Relaxed point defects in Te9Bi7Y8 (Cmm2)

Each is one defect in a periodic cell, named by the atoms that it adds and removes. Nearby atoms may have rearranged, and its site needn't be the most stable one. Unless it was free, the lattice is the bulk crystal's, which may come from another functional.

One interstitial H atom (Bi14HTe18Y16), relaxed in r2SCAN+rVV10 with the lattice free:
49
Lattice="0.0032 0 9.2266 -17.4064 0 -0.0061 17.4064 -8.8321 0.0061" pbc="T T T"
Bi -2.166 -6.606 0.019
Bi 2.194 -6.594 0.017
Bi 6.554 -6.63 0.023
Bi 10.918 -6.631 0.024
Bi -10.853 -2.19 0.017
Bi -6.488 -2.189 0.018
Bi -2.166 -2.214 0.019
Bi 2.194 -2.226 0.017
Bi 4.396 -8.826 0.237
Y 2.063 -8.826 2.635
Y 10.93 -8.826 2.61
Y 15.237 -8.826 2.583
Y -6.476 -4.41 2.572
Y -2.169 -4.41 2.596
Y 2.21 -4.41 2.591
Y 6.544 -4.41 2.571
Y 6.703 -8.826 2.689
Te 4.379 -6.663 3.426
Te -4.324 -6.62 3.446
Te -13.027 -2.157 3.42
Te -4.324 -2.2 3.446
Te 0.005 -6.608 3.45
Te 8.753 -6.587 3.457
Te -8.653 -2.233 3.451
Te 0.005 -2.212 3.45
Te 2.148 -8.826 5.77
Te 6.606 -8.826 5.796
Te 10.9 -8.826 5.773
Te 15.259 -8.826 5.769
Te -6.49 -4.41 5.76
Te -2.152 -4.41 5.764
Te 2.205 -4.41 5.757
Te 6.547 -4.41 5.76
Y -4.324 -6.622 6.613
Y 0.003 -6.61 6.631
Y 4.375 -6.629 6.606
Y 8.755 -6.603 6.64
Y -13.032 -2.191 6.6
Y -8.652 -2.217 6.634
Y -4.324 -2.198 6.613
Y 0.003 -2.21 6.631
H 4.297 -8.826 7.549
Te 0.009 -8.826 9.218
Bi 8.746 -8.826 9.209
Bi 13.069 -8.826 9.19
Te -8.668 -4.41 9.18
Bi -4.31 -4.41 9.188
Bi 0.018 -4.41 9.182
Bi 4.364 -4.41 9.189
